Relaxed crystal structures

Tl2PbBi2O6 (P-3), relaxed in r2SCAN+rVV10:
{"group": "P-3", "cell": {"a": 5.96, "c": 7.118}, "sites": [["Tl", "2d", "1/3", "2/3", 0.4002], ["Pb", "1a", 0, 0, 0], ["Bi", "2d", "1/3", "2/3", 0.9263], ["O", "6g", 0.0937, 0.3634, 0.143]]}

BiVO4 (I41/amd), relaxed in r2SCAN+rVV10:
{"group": "I4_1/amd", "origin": 2, "cell": {"a": 7.271, "c": 6.434}, "sites": [["Bi", "4a", 0, 0.75, 0.125], ["V", "4b", 0, 0.25, 0.375], ["O", "16h", 0, 0.0683, 0.2058]]}

BiVO4 (I41/a), no spin, relaxed in r2SCAN+rVV10:
{"group": "I4_1/a", "origin": 2, "cell": {"a": 5.107, "c": 11.566}, "sites": [["Bi", "4a", 0, 0.25, 0.125], ["V", "4b", 0, 0.25, 0.625], ["O", "16f", 0.1398, 0.0009, 0.7042]]}

Ba2BiVO6 (R-3), relaxed in r2SCAN+rVV10:
{"group": "R-3", "cell": {"a": 5.919, "c": 14.408}, "sites": [["Ba", "6c", 0, 0, 0.2504], ["Bi", "3a", 0, 0, 0], ["V", "3b", 0, 0, 0.5], ["O", "18f", 0.213, 0.3678, 0.0912]]}

BiGeVO6 (P312), relaxed in r2SCAN+rVV10:
{"group": "P312", "cell": {"a": 4.986, "c": 4.912}, "sites": [["Bi", "1a", 0, 0, 0], ["Ge", "1d", "1/3", "2/3", 0.5], ["V", "1f", "2/3", "1/3", 0.5], ["O", "6l", 0.3803, 0.0015, 0.2875]]}

BiNbSiO6 (P312), relaxed in r2SCAN+rVV10:
{"group": "P312", "cell": {"a": 5.039, "c": 4.914}, "sites": [["Bi", "1a", 0, 0, 0], ["Si", "1d", "1/3", "2/3", 0.5], ["Nb", "1f", "2/3", "1/3", 0.5], ["O", "6l", 0.3626, -0.0273, 0.2917]]}
